Relaxed surfaces of La3RhIr (C2/m)

Miller indices refer to the conventional cell with roughly a = 14.9 Å, b = 4.3 Å, c = 9.8 Å, beta = 105.9°. A slab's termination, or an adsorbate's site, needn't be the most stable one. Unless it was free, the lattice is the bulk crystal's, which may come from another functional.

A (001) slab (2 Ir, 6 La and 2 Rh atoms), relaxed in RPBE:
10
Lattice="4.3363 0 0 -2.1681 7.5669 0 0 0 22.6004" pbc="T T F"
La 2.168 4.156 7.972
La 0 0.403 8.327
Rh 0 6.105 8.453
Ir 0 3.007 9.51
La 2.168 2.133 11.337
La 0 5.433 11.263
Ir 2.168 4.56 13.091
Rh 2.168 1.462 14.147
La 2.168 7.164 14.273
La 0 3.411 14.629

A (001) slab with H added as an adsorbate (1 H, 4 Ir, 12 La and 4 Rh atoms), relaxed in RPBE with the first 10 atoms held:
21
Lattice="2.1681 7.5669 0 -8.6726 0 0 0 0 22.6004" pbc="T T F"
La -6.504 4.156 6.722
La -2.168 4.156 6.722
La -4.336 0.403 7.077
La 0 0.403 7.077
Rh -4.336 6.105 7.203
Rh 0 6.105 7.203
Ir -4.336 3.007 8.26
Ir 0 3.007 8.26
La -4.336 5.433 10.013
La 0 5.433 10.013
La -6.501 2.168 10.063
La -2.17 2.167 10.102
Ir -6.504 4.536 11.84
Ir -2.172 4.611 11.856
Rh -2.17 1.487 12.898
La -6.498 7.231 12.995
La -2.157 7.259 13.003
Rh -6.509 1.74 13.126
La -4.334 3.498 13.441
La -0.015 3.487 13.442
H -6.508 0.517 14.32

A (001) slab with H added as an adsorbate (1 H, 4 Ir, 12 La and 4 Rh atoms), relaxed in RPBE with the first 10 atoms held:
21
Lattice="2.1681 7.5669 0 -8.6726 0 0 0 0 22.6004" pbc="T T F"
La -6.504 4.156 6.722
La -2.168 4.156 6.722
La -4.336 0.403 7.077
La 0 0.403 7.077
Rh -4.336 6.105 7.203
Rh 0 6.105 7.203
Ir -4.336 3.007 8.26
Ir 0 3.007 8.26
La -4.336 5.433 10.013
La 0 5.433 10.013
La -6.501 2.155 10.043
La -2.164 2.118 10.083
Ir -2.169 4.528 11.832
Ir -6.513 4.55 11.83
Rh -2.162 1.523 12.866
La -2.176 7.129 13.035
La -6.474 7.171 13.034
Rh -6.503 1.272 13.097
La -4.391 3.375 13.376
La 0.037 3.384 13.392
H -6.531 1.911 14.665

A (001) slab with H added as an adsorbate (1 H, 4 Ir, 12 La and 4 Rh atoms), relaxed in RPBE with the first 10 atoms held:
21
Lattice="2.1681 7.5669 0 -8.6726 0 0 0 0 22.6004" pbc="T T F"
La -6.504 4.156 6.722
La -2.168 4.156 6.722
La -4.336 0.403 7.077
La 0 0.403 7.077
Rh -4.336 6.105 7.203
Rh 0 6.105 7.203
Ir -4.336 3.007 8.26
Ir 0 3.007 8.26
La -4.336 5.433 10.013
La 0 5.433 10.013
La -6.509 2.107 10.125
La -2.162 2.122 10.056
Ir -2.17 4.508 11.835
Ir -6.504 4.565 11.807
Rh -2.171 1.46 12.806
Rh -6.445 1.506 12.933
La -1.991 7.017 13.15
La 1.98 7.078 13.164
La -4.391 3.318 13.36
La 0.039 3.541 13.429
H 0.005 5.887 14.371

A (001) slab (4 Ir, 12 La and 4 Rh atoms), relaxed in RPBE with the first 10 atoms held:
20
Lattice="2.1681 7.5669 0 -8.6726 0 0 0 0 22.6004" pbc="T T F"
La -6.504 4.156 6.722
La -2.168 4.156 6.722
La -4.336 0.403 7.077
La 0 0.403 7.077
Rh -4.336 6.105 7.203
Rh 0 6.105 7.203
Ir -4.336 3.007 8.26
Ir 0 3.007 8.26
La -4.336 5.433 10.013
La 0 5.433 10.013
La -6.503 2.138 10.082
La -2.167 2.141 10.087
Ir -6.505 4.569 11.841
Ir -2.168 4.564 11.847
Rh -6.505 1.478 12.901
Rh -2.168 1.479 12.907
La -6.494 7.184 13.016
La -2.153 7.178 13.017
La -4.344 3.426 13.386
La -0.001 3.424 13.389

A (001) slab with CH3 added as an adsorbate (1 C, 3 H, 4 Ir, 12 La and 4 Rh atoms), relaxed in RPBE with the first 10 atoms held:
24
Lattice="2.1681 7.5669 0 -8.6726 0 0 0 0 22.6004" pbc="T T F"
La -6.504 4.156 6.722
La -2.168 4.156 6.722
La -4.336 0.403 7.077
La 0 0.403 7.077
Rh -4.336 6.105 7.203
Rh 0 6.105 7.203
Ir -4.336 3.007 8.26
Ir 0 3.007 8.26
La -4.336 5.433 10.013
La 0 5.433 10.013
La -6.515 2.139 10.13
La -2.161 2.096 10.055
Ir -2.195 4.501 11.782
Ir -6.522 4.587 11.853
Rh -2.195 1.469 12.816
Rh -6.532 1.453 12.905
La -6.477 7.212 13.019
La -1.977 6.972 13.201
La -4.396 3.351 13.341
La -0.074 3.578 13.482
C -0.681 5.574 15.315
H 0.344 5.374 15.698
H -1.329 4.806 15.799
H -0.95 6.52 15.828

A (001) slab with CH3 added as an adsorbate (1 C, 3 H, 4 Ir, 12 La and 4 Rh atoms), relaxed in RPBE with the first 10 atoms held:
24
Lattice="2.1681 7.5669 0 -8.6726 0 0 0 0 22.6004" pbc="T T F"
La -6.504 4.156 6.722
La -2.168 4.156 6.722
La -4.336 0.403 7.077
La 0 0.403 7.077
Rh -4.336 6.105 7.203
Rh 0 6.105 7.203
Ir -4.336 3.007 8.26
Ir 0 3.007 8.26
La -4.336 5.433 10.013
La 0 5.433 10.013
La -2.165 2.124 10.088
La -6.501 2.157 10.054
Ir -2.171 4.543 11.83
Ir -6.51 4.555 11.831
Rh -2.173 1.524 12.869
La -2.189 7.147 13.011
La -6.464 7.189 13.013
Rh -6.512 1.318 13.201
La -4.388 3.391 13.385
La 0.038 3.393 13.392
C -6.505 2.048 15.303
H -6.522 3.159 15.439
H -7.363 1.672 15.889
H -5.618 1.705 15.868

A (001) slab (4 Ir, 12 La and 4 Rh atoms), relaxed in r2SCAN:
20
Lattice="4.2944 0 0 -2.1472 7.4692 0 0 0 31.8639" pbc="T T F"
La 2.147 4.125 7.94
La 0 0.396 8.346
Rh 0 6.017 8.435
Ir 0 2.993 9.481
La 0 5.387 11.214
La 2.147 2.155 11.303
Ir 2.147 4.541 12.993
La 2.147 7.15 14.095
Rh 2.147 1.549 14.168
La 0 3.515 14.684
La 2.147 1.208 17.18
Rh 0 3.174 17.696
La 2.147 5.042 17.769
Ir 0 0.182 18.871
La 0 2.568 20.561
La 0 6.805 20.65
Ir 2.147 1.73 22.383
Rh 0 6.175 23.429
La 2.147 4.328 23.517
La 0 0.598 23.924

A (100) slab (4 Ir, 12 La and 4 Rh atoms), relaxed in r2SCAN:
20
Lattice="4.2944 0 0 0 9.7478 0 0 0 29.0073" pbc="T T F"
La 0 2.502 8.004
La 2.147 6.197 9.279
Rh 2.147 3.062 9.542
Ir 0 8.02 9.668
La 2.147 0.102 10.341
La 0 3.242 11.668
Ir 2.147 5.146 12.056
La 0 7.107 12.344
Rh 0 0.317 12.369
La 2.147 0.678 14.144
La 2.147 4.861 14.863
Rh 0 5.222 16.638
La 0 8.18 16.663
Ir 2.147 0.393 16.951
La 0 2.297 17.339
La 2.147 5.438 18.666
Ir 0 7.267 19.339
Rh 2.147 2.477 19.466
La 2.147 9.09 19.728
La 0 3.037 21.003

A (101) slab (6 Ir, 18 La and 6 Rh atoms), relaxed in r2SCAN:
30
Lattice="4.2944 0 0 0 20.0055 0 0 0 28.5021" pbc="T T F"
La 0 18.74 8.189
Ir 2.147 17.252 9.193
Rh 2.147 0.244 9.509
La 0 1.888 10.056
La 0 15.56 10.122
La 2.147 12.098 11.261
La 2.147 5.225 11.513
La 2.147 18.306 11.812
Rh 0 13.494 12.224
Ir 0 3.524 12.343
Rh 0 6.61 12.922
Ir 0 16.626 12.853
La 2.147 8.395 13.367
La 2.147 1.885 13.459
La 2.147 14.919 13.808
La 0 11.689 14.694
La 0 4.717 15.043
La 0 18.213 15.135
Ir 2.147 9.982 15.649
Rh 2.147 19.998 15.58
Ir 2.147 3.079 16.159
Rh 2.147 13.114 16.278
La 0 8.302 16.69
La 0 1.377 16.99
La 0 14.51 17.241
La 2.147 4.714 18.446
La 2.147 11.048 18.38
Rh 0 6.359 18.993
Ir 0 9.356 19.309
La 2.147 7.868 20.313

A (201) slab (6 Ir, 18 La and 6 Rh atoms), relaxed in r2SCAN:
30
Lattice="4.2944 0 0 -2.1472 13.8503 0 0 0 30.5128" pbc="T T F"
La 2.147 13.608 8.054
Ir 0 11.86 8.627
La 2.147 10.011 9.187
Rh 2.147 0.883 9.634
La 0 6.307 9.566
La 0 2.242 10.833
Rh 2.147 7.504 10.767
La 0 12.363 11.377
Ir 2.147 10.505 12.086
La 0 8.629 12.584
La 2.147 5.238 12.848
Ir 0 3.336 13.432
La 2.147 1.54 14.219
Rh 0 6.353 14.548
La 2.147 11.681 14.647
La 2.147 7.678 15.866
Rh 0 13.007 15.965
La 0 3.969 16.293
Ir 2.147 2.173 17.081
La 0 0.271 17.665
La 0 10.73 17.929
Ir 2.147 8.854 18.427
La 0 6.997 19.136
La 2.147 3.267 19.68
Rh 2.147 11.855 19.746
Rh 0 4.626 20.878
La 0 13.052 20.947
La 2.147 9.349 21.326
Ir 0 7.499 21.886
La 2.147 5.751 22.459
